Relaxed crystal structures

Li6TeO6 (R-3), relaxed in r2SCAN+rVV10:
{"group": "R-3", "cell": {"a": 7.853, "c": 6.903}, "sites": [["Li", "18f", 0.0305, 0.2657, 0.6734], ["Te", "3a", 0, 0, 0], ["O", "18f", 0.0602, 0.224, 0.1614]]}

Li2Si4O9 (R3), relaxed in r2SCAN+rVV10:
{"group": "R3", "cell": {"a": 21.145, "c": 4.814}, "sites": [["Li", "9b", 0.0902, 0.0191, 0.503], ["Li", "9b", 0.0712, 0.0896, 0.0141], ["Si", "9b", 0.1828, 0.037, 0.9825], ["Si", "9b", 0.1426, 0.1802, 0.5308], ["Si", "9b", 0.2516, 0.1318, 0.4861], ["Si", "9b", 0.1202, 0.252, 0.044], ["O", "9b", 0.1035, 0.0224, 0.897], ["O", "9b", 0.0799, 0.1019, 0.4268], ["O", "9b", 0.1935, 0.0605, 0.3108], ["O", "9b", 0.139, 0.1974, 0.8639], ["O", "9b", 0.2487, 0.1007, 0.7971], ["O", "9b", 0.1349, 0.2428, 0.367], ["O", "9b", 0.2237, 0.1904, 0.4877], ["O", "9b", 0.0361, 0.2265, 0.9725], ["O", "9b", 0.3285, 0.1664, 0.3249]]}

Li2Si4O9 (R3), relaxed in r2SCAN:
{"group": "R3", "cell": {"a": 21.233, "c": 4.843}, "sites": [["Li", "9b", 0.09, 0.0189, 0.503], ["Li", "9b", 0.0715, 0.0897, 0.013], ["Si", "9b", 0.1824, 0.0364, 0.9801], ["Si", "9b", 0.1431, 0.18, 0.528], ["Si", "9b", 0.2514, 0.1309, 0.4838], ["Si", "9b", 0.1208, 0.2521, 0.0413], ["O", "9b", 0.1035, 0.0221, 0.896], ["O", "9b", 0.0802, 0.102, 0.4264], ["O", "9b", 0.1939, 0.0607, 0.3053], ["O", "9b", 0.1395, 0.1983, 0.8578], ["O", "9b", 0.2478, 0.0989, 0.7917], ["O", "9b", 0.1364, 0.2423, 0.3605], ["O", "9b", 0.2235, 0.1892, 0.4885], ["O", "9b", 0.0368, 0.2262, 0.9736], ["O", "9b", 0.3284, 0.1658, 0.3262]]}

Li2Si4O9 (P2), relaxed in r2SCAN+rVV10:
{"group": "P2", "cell": {"a": 8.19, "b": 4.839, "c": 10.762, "beta": 94.72}, "sites": [["Li", "2e", 0.0812, 0.5, 0.9122], ["Li", "2e", 0.8711, 0.0084, 0.9409], ["Si", "2e", 0.1574, -0.0121, 0.7652], ["Si", "2e", 0.0027, 0.5088, 0.6392], ["Si", "2e", 0.7299, 0.5229, 0.8126], ["Si", "2e", 0.5196, 0.0496, 0.8523], ["O", "2e", 0.0795, 0.8948, 0.8889], ["O", "2e", 0.8489, 0.4047, 0.9241], ["O", "2e", 0.1168, 0.3171, 0.7376], ["O", "2e", 0.084, 0.8134, 0.644], ["O", "2e", 0.6759, 0.8451, 0.8386], ["O", "2e", 0.561, 0.3464, 0.7944], ["O", "2e", 0.8186, 0.5201, 0.6825], ["O", "2e", 0.3547, 0.9402, 0.7782], ["O", "1b", 0, 0.3875, 0.5], ["O", "1c", 0.5, 1.0798, 0]]}

Li4Si7O16 (Fmm2), relaxed in r2SCAN+rVV10:
{"group": "Fmm2", "cell": {"a": 29.189, "b": 21.09, "c": 4.801}, "sites": [["Li", "16e", 0.1305, 0.2118, 0.504], ["Li", "16e", 0.1913, 0.2107, 0.0294], ["Si", "16e", 0.0974, 0.1437, -0.0097], ["Si", "16e", 0.1299, 0.07, 0.501], ["Si", "16e", 0.2189, 0.1381, 0.5295], ["Si", "8c", 0, 0.2044, 0.0057], ["O", "16e", 0.1283, 0.2024, 0.9042], ["O", "16e", 0.1951, 0.2023, 0.4377], ["O", "16e", 0.1052, 0.1262, 0.3211], ["O", "16e", 0.1117, 0.0803, 0.8162], ["O", "16e", 0.2317, 0.1339, 0.8641], ["O", "16e", 0.1851, 0.0779, 0.4735], ["O", "16e", 0.0437, 0.1599, 0.948], ["O", "8d", 0.1161, 0, 0.3966], ["O", "8c", 0, 0.231, 0.322]]}

Li2Si4O9 (P42), relaxed in r2SCAN+rVV10:
{"group": "P4_2", "cell": {"a": 8.829, "c": 4.76}, "sites": [["Li", "4d", 0.1009, 0.8999, 0.495], ["Si", "4d", 0.2657, 0.7762, -0.0121], ["Si", "4d", 0.4533, 0.836, 0.4923], ["O", "4d", 0.1165, 0.8695, 0.9104], ["O", "4d", 0.2971, 0.7903, 0.3291], ["O", "4d", 0.4138, 0.8416, 0.823], ["O", "4d", 0.272, 0.5947, 0.9227], ["O", "2c", 0.5, 0, 0.381]]}

Li2Si4O9 (P-1), relaxed in r2SCAN+rVV10:
{"group": "P-1", "cell": {"a": 4.813, "b": 8.135, "c": 10.683, "alpha": 85.98, "beta": 87.58, "gamma": 89.09}, "sites": [["Li", "2i", 0.0443, 0.3707, 0.0628], ["Li", "2i", 0.4275, 0.5847, 0.0872], ["Si", "2i", 0.0298, 0.0159, 0.1495], ["Si", "2i", 0.0848, 0.3433, 0.7642], ["Si", "2i", 0.3959, 0.4927, 0.3609], ["Si", "2i", 0.488, 0.7763, 0.8123], ["O", "1a", 0, 0, 0], ["O", "1h", 0.5, 0.5, 0.5], ["O", "2i", 0.0311, 0.5943, 0.1065], ["O", "2i", 0.0744, 0.1435, 0.7657], ["O", "2i", 0.083, 0.5682, 0.3529], ["O", "2i", 0.1521, 0.8205, 0.8159], ["O", "2i", 0.3483, 0.0504, 0.1815], ["O", "2i", 0.4143, 0.3908, 0.7396], ["O", "2i", 0.4258, 0.3048, 0.3201], ["O", "2i", 0.4422, 0.3483, 0.0726]]}

Li2Si6O13 (C2), relaxed in r2SCAN+rVV10:
{"group": "C2", "cell": {"a": 22.523, "b": 4.86, "c": 11.408, "beta": 115.51}, "sites": [["Li", "4c", -0.0017, 0.497, 0.1044], ["Li", "4c", 0.9419, -0.001, 0.9378], ["Si", "4c", 0.972, 0.9864, 0.2267], ["Si", "4c", 0.8842, 0.5023, 0.174], ["Si", "4c", 0.8581, 0.4975, 0.8947], ["Si", "4c", 0.8099, 0.0138, 0.7221], ["Si", "4c", 0.1083, 0.0057, 0.4495], ["Si", "4c", 0.163, 0.4945, 0.6162], ["O", "4c", 0.9921, 0.8966, 0.1149], ["O", "4c", 0.9309, 0.3956, 0.9313], ["O", "4c", 0.8405, 0.4737, 0.019], ["O", "4c", 0.0319, 0.9274, 0.3689], ["O", "4c", 0.8406, 0.4184, 0.2491], ["O", "4c", 0.9512, 0.3153, 0.215], ["O", "4c", 0.908, 0.8153, 0.2163], ["O", "4c", 0.8485, 0.8238, 0.8511], ["O", "4c", 0.8055, 0.3211, 0.7724], ["O", "4c", 0.8535, 0.9941, 0.642], ["O", "4c", 0.736, 0.9141, 0.6325], ["O", "4c", 0.1102, 0.3174, 0.4985], ["O", "4c", 0.1453, 0.8122, 0.5752]]}

Li2Si6O13 (C2), relaxed in r2SCAN+rVV10:
{"group": "C2", "cell": {"a": 21.89, "b": 4.85, "c": 11.226, "beta": 114.79}, "sites": [["Li", "4c", 0.9964, 0.497, 0.1043], ["Li", "4c", 0.9408, 0.9955, 0.9366], ["Si", "4c", 0.9649, 0.9952, 0.2221], ["Si", "4c", 0.8741, 0.509, 0.1623], ["Si", "4c", 0.8541, 0.4861, 0.8855], ["Si", "4c", 0.8105, -0.0018, 0.7111], ["Si", "4c", 0.1008, 0.8878, 0.4497], ["Si", "4c", 0.1632, 0.3723, 0.6135], ["O", "4c", 0.9915, 0.9, 0.1171], ["O", "4c", 0.9297, 0.3909, 0.9295], ["O", "4c", 0.8311, 0.461, 0.0064], ["O", "4c", 0.0214, 0.9439, 0.3708], ["O", "4c", 0.8289, 0.4378, 0.24], ["O", "4c", 0.9439, 0.3253, 0.2094], ["O", "4c", 0.8967, 0.8259, 0.1981], ["O", "4c", 0.8457, 0.8146, 0.8445], ["O", "4c", 0.8039, 0.3088, 0.7578], ["O", "4c", 0.8605, 0.9769, 0.6395], ["O", "4c", 0.7373, 0.8857, 0.6144], ["O", "4c", 0.1135, 0.5698, 0.4966], ["O", "4c", 0.132, 0.0678, 0.5819]]}

Li2Si6O13 (P-1), relaxed in r2SCAN+rVV10:
{"group": "P-1", "cell": {"a": 11.444, "b": 4.853, "c": 11.295, "alpha": 89.63, "beta": 113.38, "gamma": 79.5}, "sites": [["Li", "2i", 1.0023, 0.5578, 0.1075], ["Li", "2i", 0.8837, 0.9944, 0.9424], ["Si", "2i", 0.9498, 0.0662, 0.2327], ["Si", "2i", 0.776, 0.649, 0.1852], ["Si", "2i", 0.7156, 0.5843, 0.9066], ["Si", "2i", 0.6243, 0.1079, 0.7377], ["Si", "2i", 0.2204, 0.8716, 0.4394], ["Si", "2i", 0.3309, 0.3182, 0.6065], ["O", "2i", 0.9952, 0.9569, 0.1231], ["O", "2i", 0.8603, 0.6104, 0.9351], ["O", "2i", 0.6833, 0.6442, 0.0339], ["O", "2i", 0.0652, 0.9814, 0.3766], ["O", "2i", 0.7001, 0.5806, 0.2715], ["O", "2i", 0.9092, 0.4124, 0.2175], ["O", "2i", 0.8219, 0.9454, 0.2211], ["O", "2i", 0.6949, 0.2647, 0.8673], ["O", "2i", 0.61, 0.8065, 0.7863], ["O", "2i", 0.7198, 0.0649, 0.6634], ["O", "2i", 0.4846, 0.2875, 0.644], ["O", "2i", 0.2524, 0.5383, 0.48], ["O", "2i", 0.2877, 1.0219, 0.5692]]}

Li2Si6O13 (Ccc2), relaxed in r2SCAN+rVV10:
{"group": "Ccc2", "cell": {"a": 6.244, "b": 34.535, "c": 4.868}, "sites": [["Li", "8d", 0.3605, 0.025, 0.496], ["Si", "8d", 0.1384, 0.0552, -0.0075], ["Si", "8d", 0.3645, 0.1303, 0.0531], ["Si", "8d", 0.1383, 0.2093, 0.0885], ["O", "8d", 0.3382, 0.0304, 0.8958], ["O", "8d", 0.082, 0.0457, 0.3172], ["O", "8d", 0.1727, 0.1018, 0.9638], ["O", "8d", 0.4232, 0.1218, 0.371], ["O", "8d", 0.2989, 0.1748, 1.0053], ["O", "8d", 0.08, 0.206, 0.4108], ["O", "4c", 0.25, 0.25, 1.0207]]}

Li2Si6O13 (Aem2), relaxed in r2SCAN+rVV10:
{"group": "Aem2", "cell": {"a": 6.271, "b": 34.349, "c": 4.881}, "sites": [["Li", "8d", 0.3612, 0.0253, 0.496], ["Si", "8d", 0.1375, 0.0551, 0.9923], ["Si", "8d", 0.3674, 0.1293, 0.0564], ["Si", "8d", 0.1398, 0.2071, 0.098], ["O", "8d", 0.3378, 0.0305, 0.8963], ["O", "8d", 0.0809, 0.0455, 0.3159], ["O", "8d", 0.1708, 0.1021, 0.9655], ["O", "8d", 0.4239, 0.1198, 0.3725], ["O", "8d", 0.3126, 0.1747, 1.0141], ["O", "8d", 0.0746, 0.2019, 0.4162], ["O", "4c", 0.2393, 0.25, 0.0472]]}

Li2Si7O15 (Aem2), relaxed in r2SCAN+rVV10:
{"group": "Aem2", "cell": {"a": 18.143, "b": 14.22, "c": 4.915}, "sites": [["Li", "8d", 0.0481, 0.0582, 0.497], ["Si", "8d", 0.1146, 0.1415, -0.009], ["Si", "8d", 0.211, 0.1432, 0.4909], ["Si", "8d", 0.3654, 0.0593, 0.3968], ["Si", "4c", 0.4518, 0.25, 0.4065], ["O", "8d", 0.0526, 0.0722, 0.8889], ["O", "8d", 0.1382, 0.1168, 0.3094], ["O", "8d", 0.1898, 0.1333, 0.8081], ["O", "8d", 0.2772, 0.0735, 0.4151], ["O", "8d", 0.389, 0.026, 0.096], ["O", "8d", 0.4048, 0.1568, 0.4752], ["O", "4c", 0.0874, 0.25, 0.9861], ["O", "4c", 0.2356, 0.25, 0.4203], ["O", "4c", 0.4742, 0.25, 0.089]]}

Li2Si7O15 (Aem2), relaxed in r2SCAN+rVV10:
{"group": "Aem2", "cell": {"a": 6.303, "b": 39.522, "c": 4.877}, "sites": [["Li", "8d", 0.3617, 0.022, 0.496], ["Si", "8d", 0.1375, 0.0478, 0.992], ["Si", "8d", 0.3668, 0.1125, 0.0534], ["Si", "8d", 0.1352, 0.1797, 0.0976], ["Si", "4c", 0.3621, 0.25, 0.1131], ["O", "8d", 0.3372, 0.0264, 0.897], ["O", "8d", 0.0802, 0.0395, 0.3158], ["O", "8d", 0.1719, 0.0886, 0.9644], ["O", "8d", 0.4251, 0.1044, 0.3696], ["O", "8d", 0.3087, 0.1519, 0.0104], ["O", "8d", 0.0786, 0.1749, 0.418], ["O", "8d", 0.2258, 0.217, 0.0375], ["O", "4c", 0.4212, 0.25, 0.4352]]}
